Relaxed point defects in Ga27As26N (P1)

Each is one defect in a periodic cell, named by the atoms that it adds and removes. Nearby atoms may have rearranged, and its site needn't be the most stable one. Unless it was free, the lattice is the bulk crystal's, which may come from another functional.

Ga in place of one N atom (As52Ga55N, charge -2), relaxed in r2SCAN:
108
Lattice="-13.7637 0.0011 0.0001 -5.7343 13.1321 0.0014 -1.1463 -5.314 -13.2642" pbc="T T T"
Ga -13.77 7.827 -13.226
As -13.781 5.403 -12.857
As -6.88 5.445 -12.907
Ga -18.36 4.6 -12.778
Ga -11.465 4.649 -12.754
As -11.47 2.235 -12.385
As -4.61 2.196 -12.388
Ga -16.067 1.406 -12.274
Ga -9.172 1.412 -12.248
As -9.205 -0.992 -11.865
Ga -13.768 -1.758 -11.796
As -16.065 -0.985 -11.821
Ga -6.873 -1.764 -11.711
As -13.773 -4.183 -11.427
As -6.893 -4.185 -11.385
Ga -17.218 8.119 -11.279
Ga -10.309 8.209 -11.286
As -17.226 5.703 -10.931
As -10.309 5.783 -10.917
Ga -14.949 4.872 -10.755
Ga -8.018 4.94 -10.813
As -14.959 2.44 -10.369
As -8.042 2.556 -10.425
Ga -12.638 1.712 -10.298
Ga -5.771 1.696 -10.288
As -12.735 -0.683 -9.901
As -5.635 -0.695 -9.867
Ga -10.372 -1.43 -9.712
Ga -3.269 -1.312 -9.544
As -16.1 9.253 -9.469
As -9.135 9.325 -9.423
Ga -6.873 8.429 -9.319
Ga -13.807 8.456 -9.293
As -13.79 6.034 -8.96
As -6.85 6.008 -8.957
Ga -18.319 5.162 -8.822
Ga -11.491 5.237 -8.843
As -4.545 2.724 -8.452
As -11.473 2.849 -8.483
Ga -16.081 1.648 -8.285
Ga -9.193 1.944 -8.342
Ga -9.184 -0.378 -7.984
N -2.309 -0.384 -7.978
Ga -6.973 -1.155 -7.86
Ga -14.126 -1.039 -7.877
As -12.591 9.543 -7.488
As -19.557 9.635 -7.505
Ga -10.317 8.72 -7.373
Ga -17.235 8.801 -7.371
As -10.306 6.321 -7.003
As -17.243 6.36 -6.997
Ga -14.968 5.476 -6.899
Ga -8.007 5.524 -6.861
As -14.964 3.034 -6.534
As -8.033 3.136 -6.535
Ga -12.64 2.309 -6.405
Ga -5.763 2.286 -6.386
Ga -3.272 -0.796 -6.208
As -12.732 -0.099 -6.054
As -5.633 -0.119 -6.085
Ga -10.363 -0.876 -6.017
As -9.145 9.92 -5.6
As -16.088 9.846 -5.502
Ga -13.798 9.014 -5.442
Ga -6.883 9.057 -5.411
As -13.792 6.587 -5.053
As -6.884 6.656 -5.026
Ga -11.476 5.823 -4.924
Ga -4.6 5.818 -4.903
As -11.471 3.412 -4.562
Ga -9.168 2.594 -4.452
As -4.595 3.406 -4.541
Ga -16.052 2.621 -4.389
As -9.202 0.185 -4.093
As -2.305 0.201 -4.133
Ga -6.867 -0.588 -4.002
Ga -13.774 -0.549 -3.924
As -12.637 10.133 -3.592
As -5.735 10.159 -3.561
Ga -10.32 9.4 -3.495
Ga -17.21 9.32 -3.433
As -17.215 6.913 -3.054
As -10.322 6.974 -3.104
Ga -14.915 6.122 -2.94
Ga -8.038 6.136 -2.945
As -8.046 3.721 -2.601
Ga -12.599 2.938 -2.456
Ga -5.756 2.914 -2.453
As -14.912 3.723 -2.522
As -12.586 0.529 -2.092
As -5.781 0.497 -2.092
Ga -10.277 -0.273 -1.969
Ga -3.48 -0.284 -2.028
As -16.056 10.44 -1.593
As -9.187 10.448 -1.604
Ga -13.758 9.645 -1.477
Ga -6.885 9.648 -1.48
As -13.765 7.235 -1.099
As -6.898 7.237 -1.092
Ga -4.608 6.414 -0.97
Ga -11.456 6.465 -0.99
As -11.447 4.048 -0.616
As -4.629 4.012 -0.586
Ga -9.138 3.243 -0.481
Ga -2.329 3.238 -0.421
As -2.309 0.816 -0.161
As -9.177 0.824 -0.099
Ga -13.761 0.036 -0.016

Ga in place of one N atom (As52Ga55N, charge +3, atomic moments summing to 0.6 μB), relaxed in r2SCAN:
108
Lattice="-13.7637 0.0011 0.0001 -5.7343 13.1321 0.0014 -1.1463 -5.314 -13.2642" pbc="T T T"
Ga -13.753 7.798 -13.257
As -13.776 5.393 -12.865
As -6.883 5.421 -12.897
Ga -18.356 4.626 -12.775
Ga -11.463 4.653 -12.778
As -11.475 2.241 -12.402
As -4.592 2.223 -12.392
Ga -16.053 1.428 -12.272
Ga -9.197 1.424 -12.278
Ga -13.803 -1.788 -11.819
As -16.085 -0.957 -11.805
As -9.167 -0.975 -11.813
Ga -6.841 -1.8 -11.728
As -13.779 -4.197 -11.431
As -6.883 -4.207 -11.421
Ga -17.234 8.115 -11.343
Ga -10.299 8.193 -11.308
As -17.203 5.716 -10.923
As -10.317 5.763 -10.926
Ga -14.931 4.879 -10.766
Ga -8.034 4.959 -10.804
As -14.964 2.452 -10.358
As -8.025 2.501 -10.424
Ga -12.653 1.74 -10.346
Ga -5.715 1.722 -10.289
Ga -10.542 -1.538 -9.855
As -12.785 -0.654 -9.9
As -5.629 -0.68 -9.901
Ga -3.243 -1.333 -9.531
As -16.079 9.22 -9.457
As -9.139 9.319 -9.452
Ga -13.765 8.432 -9.337
Ga -6.884 8.407 -9.331
As -13.785 6.02 -8.957
As -6.843 5.981 -8.958
Ga -11.474 5.263 -8.851
Ga -18.305 5.167 -8.828
As -11.528 2.818 -8.46
As -4.521 2.732 -8.442
Ga -16.062 1.644 -8.277
Ga -9.206 2.23 -8.344
Ga -9.118 -0.42 -8.02
N -2.31 -0.391 -7.98
Ga -14.162 -1.082 -7.885
Ga -6.751 -1.197 -7.831
As -12.612 9.528 -7.498
As -19.579 9.614 -7.513
Ga -10.278 8.732 -7.39
Ga -17.287 8.763 -7.391
As -17.236 6.347 -6.998
As -10.327 6.328 -6.996
Ga -14.957 5.489 -6.895
Ga -8.03 5.551 -6.889
As -14.983 3.05 -6.527
Ga -5.706 2.321 -6.37
As -8.011 3.112 -6.45
Ga -12.668 2.365 -6.349
Ga -3.236 -0.824 -6.216
As -12.776 -0.058 -6.094
As -5.611 -0.084 -6.035
Ga -10.542 -0.923 -5.807
As -16.067 9.816 -5.568
As -9.153 9.916 -5.599
Ga -13.758 9.009 -5.413
Ga -6.907 9.02 -5.427
As -13.796 6.595 -5.051
As -6.891 6.614 -5.02
Ga -11.485 5.848 -4.91
Ga -4.598 5.825 -4.907
As -11.489 3.44 -4.526
As -4.585 3.422 -4.509
Ga -16.044 2.63 -4.374
Ga -9.21 2.641 -4.374
As -2.291 0.208 -4.168
As -9.168 0.213 -4.137
Ga -6.841 -0.612 -3.973
Ga -13.775 -0.593 -3.908
As -12.628 10.129 -3.575
As -5.754 10.129 -3.58
Ga -10.31 9.394 -3.488
Ga -17.228 9.344 -3.425
As -17.206 6.933 -3.078
As -10.323 6.975 -3.099
Ga -14.914 6.133 -2.935
Ga -8.05 6.141 -2.936
As -14.926 3.738 -2.511
As -8.036 3.735 -2.53
Ga -12.632 2.937 -2.436
Ga -5.746 2.918 -2.429
As -12.608 0.522 -2.099
As -5.749 0.5 -2.103
Ga -10.326 -0.3 -1.987
Ga -3.442 -0.29 -2.041
As -16.053 10.439 -1.601
As -9.178 10.454 -1.616
Ga -13.756 9.637 -1.47
Ga -6.891 9.642 -1.477
As -13.767 7.236 -1.098
As -6.889 7.234 -1.092
Ga -4.592 6.449 -0.98
Ga -11.466 6.467 -0.999
As -4.616 4.042 -0.585
As -11.467 4.051 -0.602
Ga -9.187 3.221 -0.443
Ga -2.323 3.238 -0.409
As -2.302 0.819 -0.172
As -9.156 0.809 -0.143
Ga -0.012 0.014 -0.012

Ga in place of one N atom (As52Ga55N, charge +1, atomic moments summing to 1.8 μB), relaxed in r2SCAN:
108
Lattice="-13.7637 0.0011 0.0001 -5.7343 13.1321 0.0014 -1.1463 -5.314 -13.2642" pbc="T T T"
Ga -13.765 7.807 -13.251
As -13.778 5.395 -12.863
As -6.881 5.429 -12.901
Ga -18.357 4.617 -12.775
Ga -11.464 4.654 -12.768
As -11.476 2.242 -12.397
As -4.594 2.214 -12.394
Ga -16.055 1.421 -12.269
Ga -9.189 1.428 -12.272
As -9.174 -0.976 -11.861
Ga -13.774 -1.777 -11.795
As -16.068 -0.965 -11.802
Ga -6.854 -1.789 -11.738
As -13.775 -4.192 -11.427
As -6.889 -4.199 -11.415
Ga -17.226 8.113 -11.316
Ga -10.307 8.201 -11.3
As -17.211 5.707 -10.924
As -10.313 5.776 -10.923
Ga -14.936 4.872 -10.763
Ga -8.028 4.953 -10.809
As -14.953 2.442 -10.359
As -8.025 2.531 -10.439
Ga -12.635 1.729 -10.323
Ga -5.734 1.722 -10.296
As -12.736 -0.664 -9.889
As -5.644 -0.68 -9.901
Ga -10.439 -1.522 -9.834
Ga -3.254 -1.325 -9.532
As -16.08 9.218 -9.459
As -9.142 9.326 -9.439
Ga -13.776 8.427 -9.33
Ga -6.882 8.421 -9.326
As -13.78 6.015 -8.958
As -6.851 6 -8.959
Ga -18.315 5.168 -8.825
Ga -11.472 5.25 -8.847
As -11.499 2.832 -8.466
Ga -9.186 2.106 -8.351
As -4.529 2.73 -8.448
Ga -16.068 1.647 -8.279
Ga -9.193 -0.373 -7.983
N -2.306 -0.39 -7.977
Ga -6.826 -1.202 -7.856
Ga -14.138 -1.063 -7.876
As -12.623 9.524 -7.492
As -19.571 9.622 -7.509
Ga -10.298 8.738 -7.383
Ga -17.265 8.775 -7.38
As -17.238 6.35 -6.997
As -10.325 6.336 -6.999
Ga -14.96 5.481 -6.897
Ga -8.028 5.541 -6.883
As -14.971 3.04 -6.528
As -8.02 3.126 -6.485
Ga -12.651 2.34 -6.37
Ga -5.729 2.317 -6.378
Ga -3.262 -0.814 -6.218
As -12.746 -0.076 -6.072
As -5.648 -0.09 -6.055
Ga -10.446 -0.907 -5.878
As -9.153 9.92 -5.599
As -16.082 9.82 -5.533
Ga -13.787 9.003 -5.415
Ga -6.894 9.042 -5.416
As -13.797 6.587 -5.048
As -6.894 6.636 -5.03
Ga -11.482 5.84 -4.914
Ga -4.604 5.824 -4.905
As -11.48 3.431 -4.539
As -4.587 3.417 -4.522
Ga -16.047 2.624 -4.379
Ga -9.189 2.629 -4.406
As -2.305 0.202 -4.159
As -9.183 0.211 -4.099
Ga -6.862 -0.604 -3.976
Ga -13.777 -0.576 -3.918
As -12.635 10.128 -3.582
As -5.749 10.145 -3.565
Ga -10.318 9.395 -3.491
Ga -17.224 9.335 -3.424
As -17.214 6.926 -3.069
As -10.324 6.974 -3.1
Ga -14.919 6.128 -2.933
Ga -8.045 6.141 -2.943
As -8.041 3.732 -2.557
As -14.917 3.73 -2.515
Ga -12.617 2.935 -2.443
Ga -5.75 2.917 -2.441
As -12.609 0.522 -2.092
As -5.76 0.499 -2.099
Ga -10.316 -0.291 -1.976
Ga -3.458 -0.29 -2.035
As -16.055 10.438 -1.596
As -9.185 10.45 -1.612
Ga -13.759 9.639 -1.472
Ga -6.892 9.645 -1.475
As -13.767 7.235 -1.096
As -6.893 7.235 -1.096
Ga -4.599 6.436 -0.975
Ga -11.464 6.465 -0.995
As -4.613 4.03 -0.592
As -11.464 4.05 -0.606
Ga -9.175 3.226 -0.463
Ga -2.316 3.238 -0.411
As -2.308 0.819 -0.166
As -9.17 0.813 -0.126
Ga -0.011 0.021 -0.009

Ga in place of one N atom (As52Ga55N, charge -1, atomic moments summing to 0.6 μB), relaxed in r2SCAN:
108
Lattice="-13.7637 0.0011 0.0001 -5.7343 13.1321 0.0014 -1.1463 -5.314 -13.2642" pbc="T T T"
Ga -13.763 7.824 -13.231
As -13.778 5.404 -12.859
As -6.881 5.448 -12.913
Ga -18.359 4.617 -12.776
Ga -11.463 4.655 -12.759
As -11.472 2.241 -12.39
As -4.6 2.212 -12.389
Ga -16.062 1.418 -12.274
Ga -9.176 1.424 -12.252
Ga -13.788 -1.765 -11.807
As -16.077 -0.971 -11.812
As -9.2 -0.975 -11.798
Ga -6.867 -1.768 -11.689
As -13.775 -4.184 -11.43
As -6.89 -4.185 -11.388
Ga -17.221 8.129 -11.302
Ga -10.305 8.211 -11.291
As -17.221 5.716 -10.925
As -10.309 5.788 -10.923
Ga -14.945 4.883 -10.757
Ga -8.018 4.959 -10.82
As -14.965 2.452 -10.364
As -8.024 2.574 -10.45
Ga -12.644 1.74 -10.307
Ga -5.757 1.704 -10.292
As -12.779 -0.656 -9.903
As -5.637 -0.686 -9.853
Ga -10.479 -1.447 -9.698
Ga -3.269 -1.313 -9.534
As -16.09 9.251 -9.458
As -9.133 9.327 -9.428
Ga -6.875 8.428 -9.321
Ga -13.785 8.46 -9.293
As -13.786 6.039 -8.958
As -6.849 6.008 -8.961
Ga -11.484 5.25 -8.848
Ga -4.557 5.156 -8.827
As -11.473 2.857 -8.49
Ga -9.19 1.974 -8.402
As -4.543 2.723 -8.448
Ga -16.078 1.649 -8.278
Ga -9.145 -0.359 -7.975
N -2.311 -0.382 -7.975
Ga -14.141 -1.048 -7.873
Ga -6.924 -1.149 -7.815
As -12.582 9.544 -7.483
As -19.559 9.631 -7.507
Ga -10.303 8.723 -7.374
Ga -17.251 8.766 -7.376
As -17.242 6.338 -6.999
As -10.308 6.325 -7.003
Ga -14.96 5.474 -6.9
Ga -8.015 5.515 -6.876
As -14.957 3.032 -6.531
As -8.039 3.117 -6.538
Ga -12.628 2.321 -6.405
Ga -5.757 2.296 -6.379
Ga -3.257 -0.802 -6.205
As -12.741 -0.093 -6.071
As -5.607 -0.106 -6.061
Ga -10.429 -0.976 -6.027
As -9.138 9.919 -5.599
As -16.095 9.788 -5.501
Ga -13.785 9.004 -5.438
Ga -6.883 9.045 -5.412
As -13.791 6.583 -5.051
As -6.888 6.639 -5.033
Ga -11.476 5.829 -4.923
Ga -4.601 5.816 -4.9
As -11.472 3.419 -4.558
As -4.593 3.407 -4.529
Ga -16.047 2.622 -4.385
Ga -9.176 2.595 -4.448
As -9.195 0.171 -4.162
As -2.291 0.201 -4.141
Ga -6.856 -0.595 -3.999
Ga -13.765 -0.563 -3.924
As -12.636 10.13 -3.59
As -5.74 10.149 -3.56
Ga -10.318 9.399 -3.497
Ga -17.222 9.314 -3.412
As -10.321 6.973 -3.104
As -17.217 6.91 -3.05
Ga -14.916 6.122 -2.938
Ga -8.041 6.127 -2.95
As -8.051 3.712 -2.573
Ga -12.602 2.939 -2.455
As -14.914 3.725 -2.514
Ga -5.755 2.917 -2.44
As -12.584 0.53 -2.101
As -5.773 0.497 -2.094
Ga -10.283 -0.282 -2.011
Ga -3.468 -0.287 -2.034
As -16.052 10.442 -1.594
As -9.187 10.448 -1.609
Ga -13.756 9.644 -1.475
Ga -6.891 9.643 -1.477
As -13.764 7.236 -1.101
As -6.901 7.229 -1.097
Ga -4.608 6.422 -0.962
Ga -11.457 6.469 -0.993
As -4.636 4.021 -0.569
As -11.453 4.052 -0.609
Ga -9.152 3.242 -0.439
Ga -2.333 3.241 -0.413
As -2.306 0.819 -0.166
As -9.171 0.817 -0.127
Ga -13.76 0.035 -0.025

As in place of one Ga atom (As131Ga134N5, charge +2), relaxed in r2SCAN:
270
Lattice="-6.8831 -7.817 13.2629 -12.6162 13.1326 0.0014 -14.9099 -5.3128 -13.2642" pbc="T T T"
As -13.773 -4.173 -11.415
As -24.075 5.76 -10.921
Ga -21.803 4.896 -10.767
As -21.847 2.464 -10.361
Ga -19.515 1.722 -10.316
As -19.511 -0.656 -9.826
Ga -17.083 -1.303 -9.516
As -17.187 -3.79 -9.436
Ga -14.924 -4.695 -9.319
As -27.506 6.012 -8.951
As -20.626 6.003 -8.957
Ga -25.199 5.194 -8.833
As -25.183 2.754 -8.466
As -18.314 2.75 -8.457
Ga -22.957 1.661 -8.278
Ga -16.08 1.662 -8.294
N -22.968 -0.371 -7.978
N -16.089 -0.37 -7.985
Ga -21.014 -1.038 -7.877
Ga -14.138 -1.041 -7.887
As -20.719 -3.488 -7.509
As -13.836 -3.493 -7.514
Ga -18.397 -4.329 -7.394
Ga -11.513 -4.334 -7.402
As -18.382 -6.757 -7.006
As -24.11 6.371 -7.009
As -17.234 6.375 -7.013
Ga -16.102 -7.632 -6.902
Ga -21.83 5.489 -6.908
As -14.966 3.049 -6.537
As -28.727 3.061 -6.529
As -21.845 3.051 -6.534
Ga -26.411 2.334 -6.376
Ga -19.524 2.332 -6.378
Ga -12.652 2.312 -6.403
Ga -17.093 -0.8 -6.253
Ga -10.211 -0.803 -6.257
Ga -23.972 -0.792 -6.241
As -26.401 -0.083 -6.129
As -19.518 -0.084 -6.132
As -12.637 -0.095 -6.135
As -24.081 -3.192 -5.612
As -17.196 -3.197 -5.609
As -10.313 -3.199 -5.616
Ga -21.826 -4.104 -5.434
Ga -14.941 -4.105 -5.437
Ga -20.675 9.02 -5.442
As -21.822 -6.52 -5.055
As -14.939 -6.52 -5.053
As -20.666 6.606 -5.055
Ga -19.512 -7.287 -4.913
Ga -25.247 5.848 -4.915
Ga -18.354 5.839 -4.919
As -11.471 3.413 -4.552
As -19.505 -9.696 -4.531
As -25.24 3.44 -4.537
As -18.359 3.436 -4.531
Ga -29.815 2.644 -4.389
Ga -22.936 2.64 -4.394
Ga -16.063 2.623 -4.409
As -29.823 0.217 -4.199
As -22.939 0.217 -4.204
As -16.064 0.208 -4.206
As -9.175 0.205 -4.21
Ga -27.502 -0.568 -3.988
Ga -20.62 -0.578 -3.996
Ga -13.743 -0.572 -4.001
Ga -6.853 -0.581 -3.999
As -27.544 -2.979 -3.594
As -20.666 -2.983 -3.592
As -13.783 -2.977 -3.588
As -6.903 -2.988 -3.593
Ga -25.224 -3.719 -3.496
Ga -18.349 -3.723 -3.495
Ga -11.467 -3.721 -3.502
Ga -17.201 9.415 -3.506
As -18.355 -6.144 -3.096
As -24.084 6.99 -3.099
As -17.195 6.994 -3.087
Ga -14.932 6.099 -2.997
Ga -22.948 -6.985 -2.948
Ga -16.072 -6.984 -2.947
Ga -21.802 6.145 -2.95
Ga -12.651 2.927 -2.494
As -28.685 3.748 -2.518
As -21.803 3.746 -2.521
As -14.94 3.727 -2.516
As -8.022 3.722 -2.529
Ga -20.642 -10.184 -2.43
Ga -26.382 2.946 -2.434
Ga -19.503 2.938 -2.435
Ga -30.961 -0.252 -2.059
Ga -24.076 -0.275 -2.062
Ga -17.202 -0.278 -2.062
Ga -10.31 -0.278 -2.071
Ga -3.422 -0.275 -2.061
As -26.384 0.523 -2.111
As -19.507 0.519 -2.114
As -12.618 0.52 -2.103
As -5.738 0.508 -2.113
As -24.086 -2.667 -1.616
As -17.209 -2.666 -1.61
As -10.323 -2.667 -1.619
As -16.058 10.45 -1.613
Ga -28.656 -3.458 -1.482
Ga -21.789 -3.475 -1.481
Ga -14.912 -3.478 -1.483
Ga -8.025 -3.48 -1.483
Ga -13.735 9.716 -1.493
As -21.798 -5.881 -1.104
As -14.914 -5.883 -1.104
As -20.649 7.248 -1.101
As -13.798 7.259 -1.106
Ga -26.343 -6.657 -0.987
Ga -19.487 -6.65 -0.987
Ga -12.604 -6.65 -0.991
Ga -18.346 6.471 -0.99
As -11.462 6.468 -0.982
As -19.493 -9.065 -0.584
As -11.464 4.022 -0.581
As -25.228 4.067 -0.589
As -18.354 4.063 -0.584
Ga -24.071 -9.875 -0.397
Ga -17.197 -9.875 -0.397
Ga -16.072 3.239 -0.387
Ga -22.935 3.25 -0.399
Ga -9.098 3.254 -0.39
As -29.819 0.83 -0.168
As -22.936 0.825 -0.172
As -16.06 0.82 -0.166
As -9.192 0.832 -0.169
As -2.299 0.829 -0.167
Ga -21.793 -13.093 -0.001
Ga -27.52 0.021 -0.001
Ga -20.639 0.011 -0.002
Ga -13.768 0.007 -0.002
Ga -6.875 0.022 -0.001
As -27.538 -2.396 0.395
As -20.659 -2.402 0.394
As -13.775 -2.405 0.393
As -6.902 -2.397 0.391
As -12.647 10.747 0.41
Ga -25.222 -3.155 0.494
Ga -18.348 -3.158 0.5
Ga -11.459 -3.159 0.493
Ga -17.2 9.984 0.501
Ga -10.335 10.03 0.467
As -25.223 -5.565 0.875
As -18.341 -5.568 0.872
As -11.457 -5.567 0.871
As -17.189 7.568 0.857
As -10.3 7.575 0.898
Ga -22.923 -6.385 0.999
Ga -16.045 -6.387 0.997
Ga -21.778 6.739 1.003
Ga -7.963 6.709 0.98
Ga -14.906 6.724 1.057
Ga -20.612 -9.564 1.526
As -22.938 -8.766 1.503
As -16.059 -8.767 1.503
Ga -26.349 3.569 1.524
Ga -19.471 3.562 1.531
Ga -5.676 3.557 1.536
As -21.794 4.361 1.504
As -14.932 4.352 1.516
As -8.013 4.354 1.521
Ga -12.615 3.577 1.585
As -26.385 1.144 1.843
As -19.507 1.14 1.845
As -12.618 1.146 1.83
As -5.744 1.138 1.849
Ga -30.958 0.388 1.95
Ga -24.071 0.387 1.952
Ga -17.197 0.383 1.96
Ga -10.305 0.387 1.966
Ga -3.427 0.392 1.961
As -24.072 -2.041 2.345
As -10.31 -2.041 2.344
As -3.437 -2.038 2.348
As -17.191 -2.042 2.353
Ga -21.81 -2.929 2.496
Ga -14.929 -2.929 2.5
Ga -8.045 -2.925 2.502
Ga -13.795 10.219 2.523
Ga -19.509 -6.097 2.948
As -21.823 -5.358 2.905
As -14.944 -5.359 2.905
As -8.057 -5.358 2.901
As -13.816 7.785 2.932
Ga -12.628 -6.093 2.95
Ga -18.355 7.039 2.958
Ga -11.529 7.013 2.996
As -19.514 -8.478 3.432
As -12.633 -8.474 3.429
As -18.37 4.658 3.434
As -11.479 4.645 3.456
Ga -17.091 -9.123 3.745
As -29.803 1.515 3.821
As -22.919 1.523 3.821
As -16.04 1.521 3.826
As -9.155 1.516 3.831
Ga -22.826 4.015 3.751
Ga -15.959 4.009 3.778
Ga -9.047 3.996 3.768
Ga -27.536 0.61 3.937
Ga -20.658 0.609 3.939
Ga -13.777 0.615 3.943
Ga -6.886 0.611 3.951
As -20.626 -1.813 4.305
As -13.743 -1.809 4.302
As -6.868 -1.812 4.309
Ga -25.198 -2.632 4.423
Ga -18.318 -2.636 4.432
Ga -11.43 -2.633 4.429
Ga -4.554 -2.628 4.435
As -18.305 -5.07 4.806
As -11.424 -5.067 4.808
As -17.165 8.069 4.817
Ga -16.078 -6.155 4.973
Ga -9.194 -6.149 4.979
Ga -14.949 6.979 5.012
N -16.091 -8.189 5.275
N -21.826 4.95 5.279
N -14.951 4.942 5.299
Ga -14.139 -8.856 5.374
Ga -19.877 4.284 5.382
Ga -13 4.276 5.408
As -26.455 1.821 5.746
As -19.57 1.827 5.742
As -12.695 1.822 5.752
Ga -24.133 0.982 5.855
Ga -17.255 0.984 5.864
Ga -10.37 0.982 5.874
Ga -21.85 -2.337 6.335
As -17.228 -1.44 6.271
As -10.362 -1.444 6.26
Ga -14.951 -2.331 6.352
Ga -8.075 -2.322 6.364
As -14.956 -4.765 6.723
As -8.081 -4.764 6.732
Ga -12.635 -5.492 6.884
Ga -18.378 7.648 6.894
Ga -22.83 4.523 7.01
Ga -15.958 4.524 7.035
As -12.639 -7.909 7.125
As -18.381 5.228 7.132
As -22.937 2.12 7.645
As -16.054 2.104 7.657
Ga -20.689 1.212 7.802
Ga -13.794 1.212 7.833
As -20.688 -1.205 8.188
As -13.81 -1.205 8.207
Ga -18.411 -2.016 8.323
Ga -11.485 -1.98 8.358
As -11.475 -4.387 8.728
Ga -16.041 -5.196 8.854
Ga -9.165 -5.177 8.871
As -9.184 -7.604 9.055
Ga -19.479 4.759 9.27
As -19.528 2.337 9.651
Ga -17.212 1.649 9.778
As -17.187 -0.839 10.144
As -10.324 -0.828 10.165
Ga -14.864 -1.705 10.343
As -8.036 -4.071 10.745
Ga -12.589 -4.889 10.832
As -18.361 5.835 11.153
As -16.048 2.658 11.648
As -13.746 -0.555 12.158
As -11.461 -3.756 12.681
